Relaxed structures: amorphous Fe78B16Cr6

A learned potential made each cell by melting and quenching, and DFT then relaxed it at 0 K.

A cell of the glass, with its volume free (16 B, 6 Cr and 78 Fe atoms), relaxed in r2SCAN:
100
Lattice="10.3208 0 0 0 10.3208 0 0 0 10.3208" pbc="T T T"
B 8.452 2.865 0.105
Fe 3.751 5.61 0.078
B 7.738 5.717 0.109
Fe 0.095 0.402 0.388
Fe 0.483 8.417 0.476
Fe 4.008 9.937 0.473
Fe 2.545 1.579 0.581
Fe 0.061 2.661 0.811
Fe 6.43 2.663 0.939
B 4.666 1.541 0.995
Fe 6.943 7.538 1.034
Fe 8.615 9.297 1.04
Fe 5.96 5.25 1.073
Fe 6.282 0.081 1.183
Fe 4.489 7.712 1.18
Fe 9.288 6.661 1.299
Fe 2.041 6.807 1.381
Fe 4.155 3.477 1.57
Fe 0.5 4.909 1.648
Fe 8.31 4.117 1.73
B 2.574 4.811 1.696
Fe 8.415 1.466 1.869
Fe 2.078 9.489 1.898
B 1.012 1.204 2.121
B 7.558 5.95 2.426
Fe 1.836 3.114 2.547
Fe 3.303 1.208 2.726
Fe 4.069 5.813 2.655
B 2.961 7.735 2.921
Fe 5.68 1.752 3.051
Fe 6.197 4.228 3.132
Fe 9.956 10.034 3.112
Fe 5.946 6.972 3.197
Fe 0.634 7.706 3.25
Fe 8.317 7.776 3.224
Cr 4.615 9.442 3.236
Cr 7.314 9.886 3.24
Fe 10.002 2.873 3.452
Fe 9.45 5.451 3.485
Fe 1.89 5.629 3.651
Fe 3.75 3.701 3.89
B 8.106 3.921 3.996
Fe 1.345 1.078 4.173
Fe 7.955 1.857 4.253
Fe 2.411 9.285 4.467
Fe 7.517 5.855 4.846
Fe 3.829 7.396 4.753
Fe 3.842 1.562 5.011
Fe 5.105 5.421 5.105
Fe 6.113 0.628 5.198
Fe 6.333 8.316 5.18
Fe 6.106 3.211 5.309
Fe 1.62 3.271 5.334
B 1.514 7.374 5.317
Cr 9.416 7.555 5.264
Fe 0.345 5.476 5.436
Fe 8.283 9.843 5.592
Fe 9.813 1.381 5.722
B 3.996 3.51 5.908
Fe 9.026 3.731 5.856
Fe 0.476 9.357 5.935
Cr 2.788 5.477 6.029
Fe 4.366 9.668 6.1
Fe 2.144 0.708 6.497
Fe 6.946 4.949 6.95
Fe 4.992 7.019 6.926
Fe 2.759 8.303 6.942
Fe 7.558 1.999 7.03
B 0.813 2.349 7.048
Fe 4.886 1.882 7.193
Fe 9.143 6.035 7.213
Fe 7.392 7.719 7.283
B 9.471 8.21 7.297
Fe 0.906 7.033 7.373
Fe 6.403 10.021 7.395
B 0.242 0.733 7.455
Fe 4.811 4.503 7.536
Fe 2.742 3.101 7.556
Fe 0.657 4.364 7.71
B 8.629 4.151 7.904
Fe 8.867 10.062 8.001
Fe 2.9 5.783 8.299
Fe 0.822 9.281 8.439
Fe 3.399 0.17 8.486
Fe 9.514 2.39 8.538
B 7.836 5.578 8.697
Fe 4.806 8.491 8.797
Fe 1.405 1.544 8.927
Fe 6.905 3.62 9.154
Fe 5.882 6.235 9.184
Cr 8.923 7.489 9.342
Fe 5.565 1.019 9.355
Fe 6.96 9.101 9.523
Fe 4.423 3.211 9.568
Fe 0.883 6.196 9.618
Fe 2.649 8.015 9.584
Fe 7.945 1.019 9.79
Cr 9.415 4.666 9.786
Fe 1.906 3.934 10.114
B 1.984 9.988 10.083

A cell of the glass, with its volume free (16 B, 6 Cr and 78 Fe atoms), relaxed in r2SCAN:
100
Lattice="10.3004 0 0 0 10.3004 0 0 0 10.3004" pbc="T T T"
B 8.608 0.298 0.104
Fe 0.105 1.331 0.133
Fe 5.703 2.714 0.42
Fe 3.106 5.663 0.415
Fe 3.413 8.243 0.371
Fe 9.751 8.395 0.391
Fe 5.4 6.678 0.461
Fe 1.536 9.81 0.529
Fe 3.834 0.572 0.564
B 9.388 4.264 0.57
Fe 1.248 3.882 0.747
B 5.144 4.654 0.701
Fe 8.559 6.306 1.013
Cr 7.33 8.653 1.087
B 1.997 1.76 1.209
Fe 3.595 3.26 1.429
Fe 7.386 4.26 1.4
Fe 1.332 7.102 1.418
B 5.701 0.997 1.679
Fe 7.696 1.552 1.721
Fe 5.122 9.275 1.779
Fe 9.717 2.694 2.03
Fe 9.221 10.059 2.215
B 0.568 8.837 2.28
B 5.792 7.276 2.39
Fe 4.961 5.03 2.63
Fe 10.034 5.047 2.566
Fe 2.328 5.056 2.649
Fe 3.696 7.123 2.579
Fe 1.114 0.638 2.702
Cr 2.646 9.108 2.689
Cr 3.829 1.26 2.917
Fe 5.772 2.777 3.02
Fe 1.616 2.863 3.048
Fe 9.311 7.593 3.011
Fe 7.359 5.763 3.301
Fe 6.81 0.44 3.515
Fe 7.145 8.268 3.59
Fe 7.981 3.374 3.86
Fe 1.158 6.936 3.91
B 5.416 6.74 4.009
B 10.085 3.332 4.077
Fe 9.202 1.258 4.163
Cr 4.929 8.983 4.241
B 8.7 9.447 4.276
Fe 0.483 9.386 4.394
Fe 3.573 3.24 4.611
Fe 3.384 5.875 4.559
Fe 2.856 0.193 4.72
Fe 1.288 4.533 4.903
Fe 9.317 5.449 4.918
B 6.217 2.912 4.998
Fe 5.54 4.848 5.009
Fe 2.755 8.162 5.137
Fe 1.147 1.642 5.194
Fe 5.135 1.076 5.311
Fe 7.049 6.726 5.479
Fe 9.228 7.802 5.709
Fe 7.028 9.56 5.656
Fe 7.516 1.841 6.116
Fe 9.684 2.874 6.138
Cr 4.66 7.067 6.174
Fe 7.532 4.285 6.325
Fe 9.377 10.287 6.349
Fe 1.572 6.535 6.55
Fe 5.126 3.067 6.746
Fe 3.594 4.949 6.746
Fe 1.47 9.522 6.651
Fe 3.11 1.368 6.796
Fe 4.324 9.475 6.786
Fe 1.638 3.385 6.907
Fe 9.966 5.09 7.232
B 8.054 6.238 7.248
B 2.831 8.099 7.291
Fe 6.576 8.019 7.391
Fe 6.324 0.406 7.612
Fe 6.009 5.496 7.689
Fe 0.832 1.324 7.791
B 8.571 3.258 7.841
B 3.383 3.154 7.872
Fe 9.542 7.473 8.105
Fe 8.688 1.236 8.307
Fe 6.63 2.975 8.463
Fe 2.108 4.932 8.627
Fe 4.068 6.966 8.555
Fe 4.55 1.523 8.717
Fe 2.851 9.841 8.712
Fe 0.065 9.675 8.797
Fe 0.032 3.364 8.947
Fe 7.974 9.281 8.86
Fe 8.276 4.948 8.994
Fe 4.45 4.263 9.129
Fe 1.664 7.682 9.052
Fe 5.342 9.019 9.341
Fe 7.286 7.011 9.38
Fe 2.419 2.344 9.522
B 6.388 4.836 9.781
Cr 0.206 5.888 9.85
Fe 6.569 0.639 10.044
Fe 8.276 2.67 10.086

A cell of the glass, with its volume free (16 B, 6 Cr and 78 Fe atoms), relaxed in r2SCAN:
100
Lattice="10.3038 0 0 0 10.3038 0 0 0 10.3038" pbc="T T T"
Fe 5.044 7.128 0.011
Fe 9.234 6.755 0.059
Fe 6.285 0.706 0.247
Fe 2.554 2.989 0.15
Fe 10.191 2.916 0.258
Fe 1.102 0.713 0.413
Fe 2.487 8.807 0.365
Fe 5.092 2.859 0.572
Fe 8.746 0.341 0.744
Fe 6.84 5.645 1.085
Fe 7.358 8.267 1.098
Fe 4.199 5.121 1.156
Fe 0.073 8.907 1.158
Fe 4.726 9.207 1.301
Cr 1.311 6.706 1.432
B 3.479 7.111 1.404
Fe 9.308 4.937 1.468
Fe 3.255 0.876 1.557
Fe 7.529 2.571 1.585
Cr 1.565 4.533 1.723
Fe 1.541 2.313 2.373
Fe 9.089 7.188 2.373
B 10.167 3.434 2.482
Cr 7.06 10.285 2.522
Fe 5.232 1.363 2.621
Fe 9.584 1.444 2.601
Fe 3.718 3.282 2.563
Fe 5.359 6.959 2.599
Cr 5.966 4.109 2.791
Fe 1.409 0.011 3.005
Fe 2.837 8.334 2.964
B 0.548 8.145 3.096
Fe 3.09 5.77 3.232
B 3.74 10.271 3.331
B 7.344 8.106 3.385
Fe 9.13 9.484 3.369
Fe 7.637 5.858 3.641
Fe 8.607 3.667 3.689
Fe 0.099 5.397 3.78
Fe 5.262 8.937 3.804
B 2.248 3.9 3.892
Fe 7.139 1.924 4.093
B 5.158 2.652 4.276
B 5.47 5.688 4.262
Fe 3.102 1.753 4.361
Fe 0.599 2.873 4.511
Fe 1.503 7.184 4.717
Fe 9.027 7.549 4.839
Fe 9.335 1.183 4.948
Fe 4.093 4.282 4.863
Fe 0.661 9.261 4.947
Fe 7.237 9.701 5.018
Fe 5.156 0.661 5.055
Fe 6.671 4.114 5.144
Fe 3.068 9.463 5.121
Fe 3.998 6.994 5.182
Fe 6.429 7.326 5.154
Fe 1.929 5.095 5.622
B 9.082 9.527 5.667
Fe 1.345 0.865 5.914
Fe 9.229 4.056 6.027
B 5.487 5.529 6.052
Fe 4.983 2.695 6.407
Fe 2.39 2.955 6.404
Cr 7.458 1.921 6.517
Fe 5.12 8.903 6.468
B 0.177 2.426 6.607
Fe 0.133 6.178 6.643
Fe 7.945 6.199 6.587
Fe 2.447 7.852 6.886
Fe 10.218 8.451 7.003
Fe 3.36 0.616 7.083
Fe 7.689 8.602 7.159
Fe 9.702 0.466 7.268
Fe 3.774 5.015 7.26
Fe 6.89 4.39 7.547
B 1.985 6.002 7.576
Fe 5.596 0.584 7.679
Fe 5.333 6.801 7.695
Fe 9.131 2.776 8.172
B 9.129 7.143 8.174
Fe 1.293 4.22 8.279
Fe 1.331 1.804 8.452
Fe 3.802 2.91 8.461
Fe 9.347 5.108 8.511
Fe 3.79 8.758 8.631
Fe 1.407 9.682 8.575
Fe 7.806 0.491 8.653
Fe 6.381 2.488 8.888
Fe 0.88 7.167 9.016
Fe 7.263 6.673 9.081
Cr 6.131 8.973 9.168
B 9.757 1.018 9.318
Fe 5.311 4.86 9.342
Fe 9.119 8.939 9.307
Fe 3.669 0.694 9.563
Fe 2.866 5.915 9.558
B 8.221 2.012 9.948
Fe 7.814 4.105 9.94
B 0.589 5.236 10.164

A cell of the glass, with its volume free (16 B, 6 Cr and 78 Fe atoms), relaxed in r2SCAN:
100
Lattice="10.3083 0 0 0 10.3083 0 0 0 10.3083" pbc="T T T"
B 6.017 2.961 0.128
Fe 4.305 4.611 0.106
Fe 5.632 0.873 0.32
B 3.022 2.609 0.352
B 4.957 6.627 0.36
Fe 7.157 7.319 0.371
Cr 1.002 6.937 0.467
Fe 6.579 4.92 0.693
Fe 9.307 8.714 0.726
Fe 1.045 2.203 0.903
Fe 3.189 8.708 0.904
Fe 9.391 3.62 1.106
Fe 8.984 6.12 1.207
Fe 1.094 9.844 1.208
Fe 9.233 0.874 1.312
B 4.904 9.724 1.545
Fe 7.005 9.747 1.659
Fe 7.265 2.065 1.775
Fe 5.012 2.932 1.862
Fe 3.136 6.436 1.911
Fe 2.887 3.832 1.971
Cr 3.082 1.061 2.13
Fe 5.568 7.508 2.165
Fe 0.916 5.164 2.341
B 7.173 6.113 2.367
Fe 0.268 7.683 2.595
B 0.924 0.995 2.71
Fe 7.658 4.149 2.761
Fe 7.982 7.987 2.765
Fe 5.111 5.149 2.897
Fe 5.491 0.919 3.095
Fe 9.807 9.826 3.211
B 9.744 4.039 3.258
Fe 2.092 9.255 3.346
Fe 4.407 9.1 3.388
Fe 1.329 2.937 3.52
Fe 9.434 2.005 3.628
Fe 9.139 6.008 3.617
B 7.395 2.2 3.838
Fe 7.611 0.113 4.027
Fe 2.858 4.827 4.114
B 3.637 0.446 4.218
Fe 3.834 2.55 4.248
Fe 1.609 6.847 4.322
Fe 6.012 3.469 4.468
Fe 6.792 6.134 4.481
Fe 4.188 6.941 4.471
Fe 1.717 0.989 4.816
Fe 8.439 3.914 4.957
Fe 0.47 4.672 5.034
Fe 8.705 8.268 5.004
Fe 6.144 8.456 4.954
Cr 0.77 8.955 5.283
Fe 5.487 0.487 5.481
Fe 9.592 0.395 5.558
B 8.568 5.923 5.567
Fe 3.351 9.171 5.693
Fe 4.627 4.94 5.784
Fe 7.534 2 5.929
Fe 2.441 3.109 6.109
Fe 10.214 6.881 6.246
Fe 0.002 2.613 6.334
B 5.756 6.678 6.251
Fe 2.22 5.671 6.36
Fe 5.092 2.797 6.617
Fe 6.935 4.832 6.646
Fe 7.569 9.804 6.594
Fe 7.614 7.222 6.906
Fe 3.945 7.11 7.038
Cr 3.644 0.94 7.099
Fe 9.424 4.894 7.169
Fe 1.709 7.95 7.212
Fe 1.325 0.253 7.354
B 1.161 4.089 7.453
Fe 5.528 9.014 7.478
Fe 9.638 8.983 7.587
B 8.091 3.265 7.743
Cr 9.012 1.208 7.763
Fe 6.366 1.213 8.001
Fe 3.411 4.467 8.05
Fe 0.945 5.955 8.419
Fe 3.334 9.044 8.431
Fe 1.888 2.432 8.593
Fe 6.112 3.806 8.609
Fe 5.796 6.289 8.624
B 7.074 8.024 8.679
B 4.768 0.182 8.901
Fe 10.05 3.358 8.982
Fe 9.1 7.14 9.028
Fe 4.373 2.309 9.195
Fe 8.15 4.973 9.173
Fe 3.223 6.758 9.432
Fe 1.158 8.749 9.353
Fe 0.092 0.643 9.499
Cr 7.72 9.88 9.517
Fe 7.91 2.3 9.748
Fe 2.757 0.55 9.842
Fe 5.309 8.677 9.982
Fe 1.814 4.48 10.125
B 10.084 5.204 10.059
